Relaxed structures: P63/mmc Ti3AlC2(0001) on Fm-3m Cu(100)

5 cells of Ti3AlC2(0001) on 6 of Cu(100), with [1-100] along [011]; the film is strained by −1.2% and −5.0% in the plane and +1.8% along its normal. The learned potential PET-MAD placed the film on the substrate, for up to three pairs of terminations. DFT then relaxed up to 6 Å on each side of the interface, with the rest of the substrate held and the rest of the film rigid, and the same atoms of each slab alone.

The interface (10 Al, 20 C, 42 Cu and 30 Ti atoms), relaxed in r2SCAN+rVV10:
102
Lattice="-5.0479 0 0 -2.5239 -7.5718 0 0 0 43.2" pbc="T T F"
Cu -5.048 -5.049 6.976
Cu -2.524 -5.049 6.976
Cu -5.048 -2.525 6.976
Cu -2.524 -2.525 6.976
Cu -5.048 -0.001 6.976
Cu -2.524 -0.001 6.976
Cu -6.311 -6.311 8.694
Cu -3.787 -6.311 8.694
Cu -3.787 -3.787 8.694
Cu -1.263 -3.787 8.694
Cu -3.787 -1.263 8.694
Cu -1.263 -1.263 8.694
Cu -5.047 -7.571 10.472
Cu -2.523 -7.571 10.472
Cu -5.047 -5.047 10.472
Cu -2.523 -5.047 10.472
Cu -5.047 -2.523 10.472
Cu -2.523 -2.523 10.472
Cu -6.31 -6.31 12.226
Cu -3.786 -6.31 12.226
Cu -3.786 -3.786 12.226
Cu -1.262 -3.786 12.226
Cu -3.786 -1.262 12.226
Cu -1.262 -1.262 12.226
Cu -2.527 -7.57 13.997
Cu -5.053 -5.048 13.997
Cu -2.519 -5.047 14.002
Cu -5.057 -2.522 13.995
Cu -2.514 -2.526 14.004
Cu -2.519 -0.002 14.001
Cu -3.795 -3.785 15.739
Cu -3.793 -1.263 15.741
Cu -6.306 -6.313 15.763
Cu -3.784 -6.307 15.76
Cu -6.301 -3.787 15.79
Cu -1.253 -1.259 15.788
Cu -2.543 -5.014 17.532
Cu -2.556 -2.526 17.528
Cu -2.54 -0.036 17.534
Cu -7.552 -7.534 17.553
Cu -5.026 -5.083 17.553
Cu -5.007 -2.522 17.569
Ti -3.852 -7.022 19.741
Ti -6.375 -5.581 19.74
Ti -3.854 -4.008 19.725
Ti -3.854 -1.024 19.724
Ti -1.326 -2.515 19.757
C -5.548 -7.066 20.846
C -3.025 -5.531 20.845
C -5.551 -4.034 20.833
C -0.503 -0.991 20.832
C -3.024 -2.513 20.855
Ti -7.236 -7.058 22.149
Ti -4.712 -5.539 22.149
Ti -2.187 -4.029 22.148
Ti -2.187 -0.996 22.148
Ti -4.713 -2.513 22.151
C -3.875 -4.027 23.449
C -3.875 -0.999 23.449
C -3.874 -7.056 23.45
C -6.398 -5.542 23.45
C -1.35 -2.513 23.452
Ti -5.565 -7.055 24.554
Ti -3.041 -5.54 24.554
Ti -5.565 -4.026 24.554
Ti -3.041 -2.512 24.554
Ti -0.518 -0.997 24.554
Al -7.255 -7.055 26.857
Al -4.731 -5.54 26.857
Al -2.207 -4.026 26.857
Al -4.731 -2.512 26.857
Al -2.207 -0.997 26.857
Ti -5.567 -7.056 29.158
Ti -3.043 -5.541 29.158
Ti -5.567 -4.027 29.158
Ti -3.043 -2.513 29.158
Ti -0.519 -0.998 29.158
C -3.875 -7.057 30.278
C -6.398 -5.542 30.278
C -3.875 -4.028 30.278
C -1.351 -2.514 30.278
C -3.875 -0.999 30.278
Ti -7.236 -7.058 31.584
Ti -4.712 -5.543 31.584
Ti -2.188 -4.029 31.584
Ti -4.712 -2.514 31.584
Ti -2.188 -1 31.584
C -5.549 -7.058 32.885
C -3.025 -5.544 32.885
C -5.549 -4.03 32.885
C -3.025 -2.515 32.885
C -0.501 -1.001 32.885
Ti -3.857 -7.058 34.007
Ti -6.381 -5.544 34.007
Ti -3.857 -4.029 34.007
Ti -1.333 -2.515 34.007
Ti -3.857 -1 34.007
Al -7.188 -7.054 36.274
Al -4.664 -5.539 36.274
Al -2.14 -4.025 36.274
Al -4.664 -2.511 36.274
Al -2.14 -0.997 36.274

The strained slab of P63/mmc Ti3AlC2(0001) alone (10 Al, 20 C and 30 Ti atoms), relaxed in r2SCAN+rVV10:
60
Lattice="-5.0479 0 0 -2.5239 -7.5718 0 0 0 30.24" pbc="T T F"
Ti -3.859 -7.054 6.883
Ti -6.383 -5.54 6.883
Ti -3.859 -4.026 6.883
Ti -1.335 -2.511 6.883
Ti -3.86 -0.997 6.883
C -5.55 -7.054 7.958
C -3.026 -5.54 7.958
C -5.55 -4.026 7.958
C -3.026 -2.511 7.958
C -0.502 -0.997 7.958
Ti -7.237 -7.056 9.284
Ti -4.713 -5.541 9.284
Ti -2.189 -4.027 9.284
Ti -4.713 -2.513 9.284
Ti -2.189 -0.998 9.284
C -3.877 -7.056 10.584
C -6.401 -5.542 10.584
C -3.877 -4.027 10.584
C -1.353 -2.513 10.584
C -3.877 -0.999 10.584
Ti -5.568 -7.055 11.688
Ti -3.044 -5.541 11.688
Ti -5.568 -4.027 11.688
Ti -3.044 -2.512 11.688
Ti -0.52 -0.998 11.688
Al -7.258 -7.055 13.99
Al -4.734 -5.541 13.99
Al -2.21 -4.027 13.99
Al -4.734 -2.512 13.99
Al -2.21 -0.998 13.99
Ti -5.569 -7.056 16.292
Ti -3.045 -5.542 16.292
Ti -5.569 -4.028 16.292
Ti -3.045 -2.513 16.292
Ti -0.521 -0.999 16.292
C -3.877 -7.057 17.411
C -6.401 -5.543 17.411
C -3.877 -4.029 17.411
C -1.353 -2.514 17.411
C -3.877 -1 17.411
Ti -7.239 -7.058 18.717
Ti -4.715 -5.544 18.717
Ti -2.191 -4.029 18.717
Ti -4.715 -2.515 18.717
Ti -2.191 -1.001 18.717
C -5.552 -7.059 20.019
C -3.028 -5.544 20.019
C -5.552 -4.03 20.019
C -3.028 -2.516 20.019
C -0.504 -1.001 20.019
Ti -3.86 -7.058 21.141
Ti -6.384 -5.544 21.141
Ti -3.86 -4.03 21.141
Ti -1.336 -2.515 21.141
Ti -3.86 -1.001 21.141
Al -7.191 -7.054 23.408
Al -4.667 -5.54 23.408
Al -2.143 -4.026 23.408
Al -4.667 -2.511 23.408
Al -2.143 -0.997 23.408

The interface (10 Al, 20 C, 42 Cu and 30 Ti atoms), relaxed in r2SCAN+rVV10:
102
Lattice="-5.0479 0 0 -2.5239 -7.5718 0 0 0 43.2" pbc="T T F"
Cu -5.048 -5.049 7.048
Cu -2.524 -5.049 7.048
Cu -5.048 -2.525 7.048
Cu -2.524 -2.525 7.048
Cu -5.048 -0.001 7.048
Cu -2.524 -0.001 7.048
Cu -6.311 -6.311 8.766
Cu -3.787 -6.311 8.766
Cu -3.787 -3.787 8.766
Cu -1.263 -3.787 8.766
Cu -3.787 -1.263 8.766
Cu -1.263 -1.263 8.766
Cu -5.047 -7.571 10.544
Cu -2.523 -7.571 10.544
Cu -5.047 -5.047 10.544
Cu -2.523 -5.047 10.544
Cu -5.047 -2.523 10.544
Cu -2.523 -2.523 10.544
Cu -6.31 -6.31 12.298
Cu -3.786 -6.31 12.298
Cu -3.786 -3.786 12.298
Cu -1.262 -3.786 12.298
Cu -3.786 -1.262 12.298
Cu -1.262 -1.262 12.298
Cu -5.044 -7.57 14.087
Cu -5.041 -5.049 14.077
Cu -2.519 -5.045 14.074
Cu -5.043 -2.527 14.07
Cu -2.519 -2.519 14.085
Cu -5.046 -0.003 14.069
Cu -6.314 -6.294 15.843
Cu -3.777 -3.8 15.845
Cu -3.798 -1.262 15.845
Cu -3.763 -6.324 15.857
Cu -6.294 -3.77 15.854
Cu -1.238 -1.261 15.87
Cu -5.027 -5.115 17.643
Cu -2.541 -2.488 17.626
Cu -2.548 -0.02 17.621
Cu -7.535 -7.537 17.675
Cu -2.499 -4.979 17.651
Cu -5.005 -2.575 17.674
Al -6.38 -5.954 19.615
Al -3.853 -4.199 19.622
Al -3.862 -1.284 19.586
Al -3.856 -7.271 19.694
Al -1.33 -2.915 19.687
Ti -7.227 -7.365 21.929
Ti -4.707 -5.828 21.927
Ti -2.184 -4.345 21.928
Ti -4.703 -2.805 21.928
Ti -2.182 -1.302 21.924
C -5.533 -7.358 23.034
C -3.013 -5.85 23.038
C -5.537 -4.326 23.038
C -3.009 -2.819 23.034
C -0.49 -1.302 23.039
Ti -3.848 -7.359 24.338
Ti -6.372 -5.846 24.339
Ti -3.848 -4.329 24.339
Ti -1.324 -2.816 24.338
Ti -3.847 -1.301 24.339
C -7.208 -7.358 25.639
C -4.685 -5.844 25.639
C -2.161 -4.33 25.639
C -4.685 -2.815 25.639
C -2.161 -1.301 25.639
Ti -5.516 -7.357 26.756
Ti -2.993 -5.843 26.756
Ti -5.517 -4.329 26.756
Ti -2.993 -2.814 26.756
Ti -0.469 -1.3 26.756
Al -3.824 -7.356 29.059
Al -6.348 -5.842 29.059
Al -3.824 -4.327 29.059
Al -1.3 -2.813 29.059
Al -3.824 -1.298 29.059
Ti -5.514 -7.354 31.361
Ti -2.99 -5.84 31.361
Ti -5.514 -4.325 31.361
Ti -2.99 -2.811 31.361
Ti -0.466 -1.297 31.361
C -7.207 -7.354 32.475
C -4.683 -5.84 32.475
C -2.159 -4.326 32.475
C -4.683 -2.811 32.475
C -2.159 -1.297 32.475
Ti -3.848 -7.353 33.775
Ti -6.372 -5.838 33.775
Ti -3.848 -4.324 33.775
Ti -1.324 -2.809 33.775
Ti -3.848 -1.295 33.775
C -5.538 -7.356 35.109
C -3.014 -5.842 35.109
C -5.538 -4.327 35.109
C -3.014 -2.813 35.109
C -0.49 -1.299 35.109
Ti -7.232 -7.355 36.216
Ti -4.708 -5.841 36.216
Ti -2.184 -4.326 36.216
Ti -4.708 -2.812 36.216
Ti -2.184 -1.298 36.216

The strained slab of P63/mmc Ti3AlC2(0001) alone (10 Al, 20 C and 30 Ti atoms), relaxed in r2SCAN+rVV10:
60
Lattice="-5.0479 0 0 -2.5239 -7.5718 0 0 0 30.24" pbc="T T F"
Al -3.859 -7.354 6.848
Al -6.383 -5.84 6.848
Al -3.859 -4.325 6.848
Al -1.335 -2.811 6.848
Al -3.859 -1.297 6.848
Ti -7.202 -7.359 9.118
Ti -4.679 -5.845 9.118
Ti -2.155 -4.33 9.118
Ti -4.678 -2.816 9.118
Ti -2.155 -1.302 9.118
C -5.512 -7.358 10.233
C -2.988 -5.844 10.233
C -5.512 -4.329 10.233
C -2.988 -2.815 10.233
C -0.464 -1.301 10.233
Ti -3.825 -7.358 11.53
Ti -6.348 -5.843 11.53
Ti -3.825 -4.329 11.53
Ti -1.301 -2.815 11.53
Ti -3.824 -1.3 11.53
C -7.184 -7.357 12.831
C -4.661 -5.843 12.831
C -2.137 -4.328 12.831
C -4.661 -2.814 12.831
C -2.137 -1.3 12.831
Ti -5.492 -7.356 13.948
Ti -2.969 -5.842 13.948
Ti -5.492 -4.327 13.948
Ti -2.969 -2.813 13.948
Ti -0.445 -1.299 13.948
Al -3.8 -7.355 16.251
Al -6.324 -5.84 16.251
Al -3.8 -4.326 16.251
Al -1.276 -2.812 16.251
Al -3.8 -1.297 16.251
Ti -5.49 -7.353 18.553
Ti -2.966 -5.838 18.553
Ti -5.49 -4.324 18.553
Ti -2.966 -2.81 18.553
Ti -0.442 -1.295 18.553
C -7.182 -7.353 19.667
C -4.659 -5.839 19.667
C -2.135 -4.324 19.667
C -4.659 -2.81 19.667
C -2.135 -1.296 19.667
Ti -3.824 -7.351 20.967
Ti -6.348 -5.837 20.967
Ti -3.824 -4.323 20.967
Ti -1.3 -2.808 20.967
Ti -3.824 -1.294 20.967
C -5.514 -7.355 22.301
C -2.99 -5.84 22.301
C -5.514 -4.326 22.301
C -2.99 -2.812 22.301
C -0.466 -1.297 22.301
Ti -7.208 -7.354 23.408
Ti -4.684 -5.839 23.408
Ti -2.16 -4.325 23.408
Ti -4.684 -2.811 23.408
Ti -2.16 -1.296 23.408
